Relaxed structures: amorphous Hf63Y23Al14 oxynitride with 41% N

A learned potential made each cell by melting and quenching, and DFT then relaxed it at 0 K.

A cell of the glass, with its volume free (Al6Hf25N25O35Y9), relaxed in r2SCAN+rVV10:
100
Lattice="10.9518 0 0 0 10.9518 0 0 0 10.9518" pbc="T T T"
O 7.54 2.376 0.098
N 2.562 7.698 0.125
Y 9.145 8.453 0.244
N 5.257 5.693 0.367
Hf 3.493 1.289 0.604
Al 1.169 8.589 0.787
Hf 5.921 10.405 0.936
N 5.278 8.497 1.101
N 4.875 2.729 1.16
N 8.146 6.651 1.167
Hf 10.917 0.345 1.272
Hf 1.19 5.54 1.372
O 1.727 1.44 1.492
O 0.014 7.4 1.529
O 2.791 4.44 1.554
O 9.387 10.099 1.874
N 3.964 10.832 2.019
O 10.588 4.341 2.192
Hf 3.55 8.823 2.224
N 1.453 9.676 2.339
O 6.907 0.324 2.42
Hf 6.653 2.422 2.398
Y 6.01 6.731 2.364
N 7.368 4.333 2.562
Hf 8.896 5.635 2.665
O 2.222 6.948 2.902
Al 2.025 0.489 3.03
O 8.639 1.995 2.962
Al 10.216 2.755 3.135
N 0.046 1.03 3.321
Y 3.44 3.701 3.427
Hf 0.529 8.122 3.468
O 4.724 5.466 3.683
Hf 8.844 10.923 3.675
N 4.618 8.208 3.782
O 5.399 2.728 4.018
O 10.135 6.601 4.133
O 7.579 6.485 4.16
O 7.631 9.311 4.287
N 2.578 1.47 4.511
N 10.22 9.276 4.649
O 10.557 3.335 4.751
Y 6.475 4.613 4.802
Hf 3.511 6.776 4.831
N 2.338 4.909 5.106
O 1.6 7.871 5.221
Hf 8.656 7.894 5.209
O 6.432 0.617 5.344
Y 5.655 9.412 5.345
O 9.39 0.917 5.494
Hf 4.452 1.435 5.491
Hf 0.583 1.631 5.499
Y 0.123 5.208 5.646
Hf 0.444 9.028 6.349
N 4.841 5.259 6.425
N 4.141 7.973 6.479
Hf 7.83 1.451 6.616
N 7.053 3.317 6.557
O 0.777 0.01 6.741
O 9.153 5.319 6.772
O 7.109 8.194 6.778
O 9.92 7.81 6.896
N 4.283 10.894 6.915
N 4.11 2.746 6.955
Hf 2.863 4.442 6.962
O 1.147 2.93 7.065
Al 5.625 3.895 7.585
Hf 5.427 6.809 7.596
O 1.06 5.534 7.659
Al 8.313 4.078 7.759
Hf 3.58 9.333 7.955
O 1.592 8.625 8.087
O 7.051 0.438 8.18
N 9.087 2.396 8.179
O 6.91 5.308 8.353
Hf 9.358 6.594 8.459
Hf 4.042 1.408 8.599
Hf 7.213 9.419 8.676
O 9.308 10.234 8.736
N 3.701 5.979 8.929
N 5.276 8.584 8.949
Y 0.539 10.745 8.99
Y 0.21 3.346 9.186
Hf 1.681 6.652 9.246
O 2.739 10.886 9.241
N 5.271 3.342 9.302
O 9.257 4.767 9.362
O 8.005 7.666 9.397
Hf 8.648 1.115 9.668
O 10.687 7.322 9.707
O 2.749 2.534 9.867
N 5.112 0.629 10.307
N 10.534 1.388 10.441
N 1.363 5.002 10.418
Hf 4.514 7.4 10.504
Al 5.869 2.271 10.579
Hf 3.76 4.377 10.557
O 7.533 10.082 10.622
Y 7.302 4.968 10.737
O 0.228 9.714 10.873

A cell of the glass, with its volume free (Al5Hf25N24O35Y9), relaxed in r2SCAN+rVV10:
98
Lattice="10.9277 0 0 0 10.9277 0 0 0 10.9277" pbc="T T T"
Hf 10.447 8.634 0.296
N 4.332 1.209 0.513
N 10.42 2.067 0.534
O 3.265 6.009 0.492
O 2.156 3.412 0.607
Hf 4.568 8.437 0.623
N 6.219 7.077 0.871
N 7.23 1.965 1.005
N 0.409 10.326 1.03
O 5.343 3.796 1.097
N 8.562 5.277 1.072
Hf 8.95 0.776 1.294
N 0.651 7.28 1.397
Al 0.809 2.727 1.568
Hf 2.306 10.441 1.717
Hf 4.966 5.673 1.77
Hf 5.715 0.344 1.943
Hf 3.613 2.623 1.877
O 7.49 10.346 2.05
O 9.253 8.546 2.143
N 4.428 9.661 2.167
Hf 7.232 3.686 2.297
Hf 2.036 6.092 2.258
O 0.639 4.378 2.425
Al 9.899 5.039 2.424
Hf 7.874 6.988 2.523
N 1.911 1.547 2.567
O 3.885 7.219 2.657
O 3.4 4.464 2.938
O 9.153 3.542 2.965
O 4.847 1.687 3.217
N 6.418 5.51 3.183
Hf 0.052 8.148 3.248
N 9.391 0.824 3.314
O 1.611 9.562 3.351
N 9.545 6.351 3.661
Hf 5.088 8.539 3.918
Hf 8.192 10.212 4.017
O 7.206 8.225 4.126
O 6.005 10.497 4.113
Y 0.54 0.445 4.158
N 6.881 3.06 4.202
N 1.317 6.645 4.156
Hf 8.896 2.407 4.63
Y 1.737 3.924 4.706
O 10.089 9.531 4.681
O 0.021 2.488 4.995
Hf 5.897 1.435 5.082
Hf 5.695 4.835 5.086
O 5.079 6.853 5.224
O 3.738 9.009 5.237
Al 10.469 6.271 5.27
N 7.834 0.776 5.57
O 3.675 4.564 5.763
Y 2.878 6.879 5.795
O 4.212 0.873 6.135
O 1.644 10.742 6.148
N 0.453 5.055 6.282
O 7.066 5.471 6.35
Al 3.367 10.26 6.353
O 5.885 3.126 6.538
N 9.669 7.341 6.547
O 8.908 3.089 6.657
Y 7.498 7.598 6.66
O 1.832 2.606 6.764
O 1.59 8.134 6.987
Y 10.568 9.325 6.955
Hf 10.887 3.37 7.264
Al 1.383 1.015 7.364
Y 3.945 2.778 7.412
Hf 8.469 0.962 7.604
N 10.524 0.991 7.744
Hf 7.462 4.078 7.823
N 8.174 9.828 7.763
O 3.673 9.672 8.006
Y 10.768 6.33 8.275
O 5.22 1.406 8.794
N 8.783 5.294 8.792
O 6.716 7.563 8.794
O 2.268 0.888 8.889
Hf 2.208 8.434 8.934
O 2.142 6.448 8.96
N 7.805 2.335 9.053
N 0.467 4.108 9.131
O 3.875 3.741 9.3
N 0.289 8.93 9.254
O 6.359 4.532 9.582
Hf 7.573 9.292 9.594
Hf 4.044 0.051 9.672
Y 0.259 0.473 9.988
Hf 2.354 4.685 9.969
Hf 7.461 6.212 10.179
Hf 5.977 2.606 10.274
Y 9.398 3.665 10.338
O 8.762 7.812 10.352
O 5.724 9.816 10.452
O 9.01 10.483 10.543
N 2.954 9.399 10.703

A cell of the glass, with its volume free (Al5Hf25N24O35Y9), relaxed in r2SCAN+rVV10:
98
Lattice="10.888 0 0 0 10.888 0 0 0 10.888" pbc="T T T"
O 0.107 0.167 0.018
N 8.969 3.087 0.046
Hf 10.245 4.74 0.076
O 5.687 10.629 0.144
O 8.406 0.347 0.21
O 3.357 2.947 0.416
O 6.722 5.612 0.527
Hf 4.781 1.588 0.609
Hf 4.337 7.824 0.805
Hf 7.204 3.743 0.922
Hf 7.27 9.642 0.921
O 9.258 8.958 1.125
Hf 9.839 1.49 1.19
O 0.54 2.775 1.484
Y 2.34 4.496 1.492
N 10.767 5.834 1.716
N 3.593 6.318 1.809
O 6.161 8.109 1.809
Al 2.853 10.727 1.841
Al 10.13 7.667 1.948
O 5.94 2.607 2.027
N 3.62 9.128 2.28
O 4.1 0.938 2.478
O 0.747 8.332 2.64
O 1.377 0.244 2.747
O 7.049 10.437 2.692
N 8.068 4.381 2.779
Y 6.531 6.159 3.035
N 9.285 1.254 3.121
O 8.763 7.153 3.102
Hf 2.681 7.543 3.273
O 2.874 3.312 3.365
Hf 9.819 5.372 3.535
Hf 5.456 9.458 3.599
Al 8.577 2.855 3.728
Y 0.927 2.216 3.846
Hf 5.043 2.19 3.806
Hf 0.603 9.854 4.118
O 2.056 5.797 4.241
O 4.631 7.52 4.217
Hf 7.957 0.109 4.497
O 5.249 4.416 4.466
N 10.053 3.561 4.597
O 9.564 9.546 4.558
N 5.619 0.351 4.663
O 7.149 2.344 4.662
N 6.898 8.911 5.004
Hf 3.307 4.421 5.111
N 1.905 8.551 5.065
O 7.308 6.171 5.207
N 10.299 6.417 5.297
Hf 8.67 7.796 5.273
N 1.069 0.437 5.601
O 3.995 2.359 5.624
O 1.647 3.467 5.922
Hf 1.319 6.699 6.02
Y 5.578 7.32 6.129
Y 6.959 4.152 6.164
O 8.692 0.652 6.326
Hf 5.547 0.939 6.613
Hf 10.388 3.949 6.633
N 3.121 5.689 6.836
Hf 2.46 9.568 6.809
Hf 2.438 1.709 6.95
Hf 10.563 0.623 7.233
N 3.861 0.221 7.315
N 8.688 8.049 7.413
N 4.228 8.529 7.379
N 6.055 2.682 7.549
O 8.634 3.691 7.503
N 0.319 5.521 7.677
N 0.303 2.421 7.856
N 1.504 7.973 7.852
O 6.035 5.514 7.962
O 6.633 10.698 8.021
Al 8.043 9.61 8.177
Hf 2.023 4.501 8.329
N 1.44 10.851 8.282
Hf 10.351 7.272 8.42
N 3.127 2.797 8.534
Hf 3.398 7.154 8.563
O 9.322 10.724 8.74
Y 7.858 2.009 8.916
Hf 4.989 3.785 8.884
Y 4.809 9.978 9.119
O 3.529 5.32 9.484
Y 7.152 6.679 9.531
O 9.357 6.119 9.817
O 5.246 7.758 9.787
O 7.801 8.92 9.849
O 10.69 8.618 9.91
Hf 1.517 9.745 9.942
Y 1.659 1.956 10.191
O 1.141 4.305 10.241
N 6.087 2.761 10.264
O 2.86 8.266 10.274
Al 9.563 9.926 10.423
N 2.958 0.182 10.878

A cell of the glass, with its volume free (Al6Hf25N25O35Y9), relaxed in r2SCAN+rVV10:
100
Lattice="11.0058 0 0 0 11.0058 0 0 0 11.0058" pbc="T T T"
Hf 0.243 2.683 0.226
N 5.367 10.159 0.161
O 8.423 5.625 0.264
Hf 7.22 3.918 0.422
N 9.239 2.812 0.627
O 0.572 4.65 0.553
O 3.5 5.897 0.64
Al 5.63 8.506 0.933
O 4.056 1.578 0.958
O 7.384 8.237 1.302
Hf 6.078 1.004 1.389
N 2.109 10.099 1.397
N 8.048 0.396 1.557
O 10.445 9.956 1.618
N 1.252 2.362 1.948
Hf 8.234 6.307 2.106
N 6.642 2.904 2.185
N 4.421 8.129 2.2
Hf 8.607 9.501 2.22
Hf 1.379 4.478 2.432
Hf 4.314 6.074 2.447
N 6.329 5.67 2.497
Hf 0.704 0.349 2.623
Hf 8.717 2.215 2.675
O 1.437 7.069 2.741
Hf 2.711 8.747 2.92
Y 3.524 2.081 3.099
N 3.231 4.38 3.071
N 8.873 4.477 3.064
O 5.253 0.629 3.214
N 9.291 7.6 3.278
N 10.125 1.089 3.72
Al 0.052 7.676 3.795
Hf 6.792 4.179 3.908
O 2.003 0.741 4.119
O 7.959 9.779 4.079
O 0.667 4.113 4.245
N 0.535 9.477 4.17
O 7.71 2.447 4.639
O 3.713 6.714 4.553
O 3.502 9.521 4.721
Hf 9.812 4.926 4.84
Y 6.025 10.628 4.955
Hf 9.77 10.563 5.04
O 3.304 2.691 5.247
Y 2.909 4.812 5.346
N 0.002 6.533 5.299
O 5.359 4.206 5.391
O 7.848 5.577 5.439
Y 7.977 7.825 5.42
Y 0.928 2.222 5.521
O 5.948 8.516 5.584
Hf 1.853 10.25 5.673
Hf 4.161 7.84 6.132
O 9.804 3.411 6.19
Al 4.844 2.686 6.276
N 7.951 0.018 6.362
O 4.958 0.887 6.39
O 9.719 8.789 6.4
N 10.829 0.382 6.494
Hf 8.252 1.998 6.705
O 1.38 3.935 6.945
N 2.12 8.501 6.93
Hf 0.26 7.548 6.992
N 2.183 0.657 7.173
Y 6.571 5.181 7.349
N 6.541 2.849 7.403
N 4.667 6.524 7.608
Al 3.896 0.431 7.697
O 3.934 3.175 7.766
Hf 8.828 10.019 7.916
N 7.668 8.264 8.147
O 4.386 9.654 8.053
Y 10.354 4.117 8.199
Al 2.353 3.587 8.357
O 8.457 5.084 8.439
Hf 0.491 0.655 8.471
N 9.434 1.61 8.521
N 10.949 6.322 8.536
Al 2.75 8.972 8.584
O 10.64 9.77 8.918
Hf 5.513 2.685 9.153
Hf 6.122 9.169 9.189
O 4.225 1.037 9.304
O 1.096 2.644 9.274
O 2.639 4.983 9.314
Y 8.961 6.894 9.555
O 2.054 10.331 9.58
O 7.68 10.458 9.579
Hf 4.345 6.057 9.702
O 2.849 7.791 9.818
N 5.782 4.563 9.908
O 5.678 7.606 10.356
Hf 8.619 1.127 10.451
Y 1.321 6.368 10.455
N 6.81 2.035 10.569
O 10.9 0.659 10.722
O 10.695 7.831 10.924
Hf 0.482 9.631 10.946
Hf 3.54 10.973 11.001

A cell of the glass, with its volume free (Al5Hf25N24O35Y9), relaxed in r2SCAN+rVV10:
98
Lattice="10.9881 0 0 0 10.9881 0 0 0 10.9881" pbc="T T T"
N 2.411 8.549 0.04
Y 4.801 2.355 0.14
Hf 8.226 0.01 0.246
O 10.445 7.384 0.177
Y 6.856 7.74 0.272
Hf 9.736 2.867 0.507
Hf 3.434 6.727 0.544
O 5.413 5.981 0.768
O 2.558 4.769 0.945
O 6.404 0.836 1.092
Hf 3.153 10.122 1.096
Al 9.764 6.059 1.211
Al 1.479 1.582 1.261
N 4.826 8.608 1.368
O 3.262 1.519 1.526
O 1.188 10.815 1.531
N 7.725 9.437 1.621
N 9.118 1.129 1.748
O 8.086 6.613 1.836
N 8.293 3.871 2.107
N 5.533 3.218 2.217
Hf 6.463 5.003 2.366
Hf 5.939 10.255 2.352
Hf 7.466 2.053 2.629
O 1.024 2.739 2.575
Hf 1.789 4.85 2.699
O 10.833 5.692 2.703
N 2.556 6.906 2.713
O 10.179 8.433 2.751
Y 10.407 10.641 2.978
N 3.836 10.206 3.123
Hf 4.295 8.009 3.328
Hf 8.267 8.331 3.418
Hf 4.197 2.102 3.578
O 5.223 6.23 3.631
Hf 0.822 7.704 3.681
O 3.26 4.126 3.791
O 6.284 8.826 3.855
N 5.974 1.002 3.971
Y 9.377 4.341 4.026
Al 1.121 2.212 4.3
O 8.428 2.278 4.513
N 1.002 9.57 4.46
O 10.791 1.13 4.606
N 6.865 4.519 4.655
O 8.687 6.69 4.689
N 8.656 10.044 4.655
N 2.636 1.412 4.857
O 0.571 3.768 4.938
Hf 2.731 10.378 4.944
Hf 4.546 5.001 5.189
O 4.171 8.8 5.325
Hf 6.622 2.648 5.571
N 0.661 7.125 5.583
Y 6.252 10.304 5.572
N 4.638 3.025 5.704
Hf 9.3 0.62 5.823
Al 9.986 6.615 5.935
Hf 7.509 5.411 6.35
O 3.318 6.228 6.321
N 9.525 4.949 6.48
Hf 0.307 9.03 6.65
O 5.688 6.065 6.722
O 7.361 0.91 6.764
Hf 0.07 3.679 6.906
Hf 4.854 7.806 6.91
O 2.095 9.97 6.924
O 6.61 8.718 7.021
O 9.551 7.729 7.188
N 7.116 3.689 7.311
Y 3.448 1.949 7.383
O 9.686 2.217 7.418
N 10.097 10.55 7.413
N 4.478 10.845 7.695
O 1.23 2.195 7.923
Hf 2.12 6.549 7.98
N 0.81 5.042 8.187
Y 8.358 9.127 8.333
Hf 7.75 2.158 8.37
O 3.793 7.992 8.513
N 0.874 8.106 8.569
Hf 2.938 9.807 8.787
Hf 10.809 1.018 9.003
Al 5.5 0.003 9.225
Y 9.96 6.22 9.189
O 6.094 1.65 9.405
O 3.562 2.882 9.405
O 8.025 7.283 9.484
O 1.319 10.724 9.553
O 2.894 5.953 9.737
O 6.866 10.015 9.79
Y 1.736 3.933 9.937
N 8.946 1.741 9.989
O 9.742 10.1 10.183
Hf 0.478 8.911 10.419
O 4.124 10.83 10.391
N 0.571 2.157 10.804
N 10.036 4.788 10.873

A cell of the glass, with its volume free (Al6Hf25N25O35Y9), relaxed in r2SCAN+rVV10:
100
Lattice="11.1168 0 0 0 11.1168 0 0 0 11.1168" pbc="T T T"
Hf 0.412 1.525 0.022
Hf 2.424 7.206 0.013
O 5.899 4.354 0.053
Y 5.534 6.574 0.137
Hf 7.734 3.272 0.308
O 2.355 0.104 0.388
Al 8.812 0.423 0.501
O 4.085 8.4 0.545
O 0.98 5.835 0.583
O 10.908 10.753 0.609
O 3.594 5.6 0.69
O 9.698 7.956 0.67
N 3.806 2.793 0.813
O 8.486 5.283 0.762
O 7.214 1.281 0.994
Hf 2.093 4.211 1.001
N 1.203 2.422 1.724
O 4.527 10.899 1.735
O 1.868 8.144 1.763
Hf 3.101 1.278 1.923
N 8.655 10.407 2.147
Y 4.989 4.271 2.152
Al 9.062 8.571 2.211
O 6.148 6.129 2.332
Hf 6.573 10.923 2.326
O 7.254 3.577 2.379
Y 0.687 9.956 2.5
Hf 3.903 8.85 2.598
Hf 8.231 5.388 2.822
Y 0.606 6.537 2.832
N 2.361 4.658 2.971
O 10.178 5.085 3.324
N 8.152 7.414 3.303
O 10.489 8.409 3.385
Al 1.584 3.03 3.536
N 5.863 9.208 3.454
N 2.631 9.88 3.835
N 2.916 1.785 3.932
O 5.156 3.134 3.901
N 4.006 7.152 3.855
N 0.114 0.188 4.141
Hf 9.183 0.277 4.081
Hf 6.115 7.31 4.077
N 6.891 0.596 4.154
Al 2.947 5.66 4.433
N 9.11 2.245 4.505
Hf 7.097 2.772 4.479
N 7.899 4.804 4.912
N 1.568 6.764 4.931
O 0.743 3.327 5.023
Hf 1.875 0.334 5.062
Hf 9.916 3.915 5.1
Hf 9.087 7.989 5.121
Hf 2.851 8.468 5.427
N 8.704 9.964 5.515
Hf 6.473 10.051 5.54
Hf 4.217 2.666 5.616
O 3.416 4.558 5.827
O 7.15 7.771 5.798
O 4.761 8.818 6.08
O 5.162 0.395 6.36
N 6.2 2.933 6.441
O 10.299 7.128 6.43
Al 0.839 6.617 6.593
N 2.173 10.05 6.633
N 2.717 1.669 6.696
O 10.153 3.654 7.08
Y 7.169 4.851 7.123
O 5.273 6.002 7.222
Y 1.241 3.19 7.34
O 2.268 7.579 7.35
Hf 3.629 0.138 7.599
O 1.378 5.308 7.636
Y 9.472 10.449 7.659
O 8.849 1.359 7.885
Hf 3.403 5.581 7.897
N 6.933 9.901 7.853
Y 6.656 1.225 7.995
Y 5.351 8.019 8.001
Al 1.801 9.085 8.298
O 0.299 10.063 8.602
O 3.591 3.879 8.837
Hf 9.662 2.869 8.955
O 3.471 9.56 8.991
O 9.39 8.096 9.144
N 8.566 4.607 9.182
N 4.541 0.925 9.37
N 0.559 2.534 9.402
O 3.86 6.777 9.472
O 6.756 2.537 9.705
N 6.935 7.2 9.701
Hf 7.482 9.268 9.706
O 1.264 8.177 9.851
N 8.972 10.546 10.047
Hf 4.758 2.876 10.11
Hf 8.747 6.358 10.136
Hf 10.593 9.226 10.343
Hf 4.192 10.485 10.704
O 6.137 9.938 11.014
N 9.52 2.133 11.092
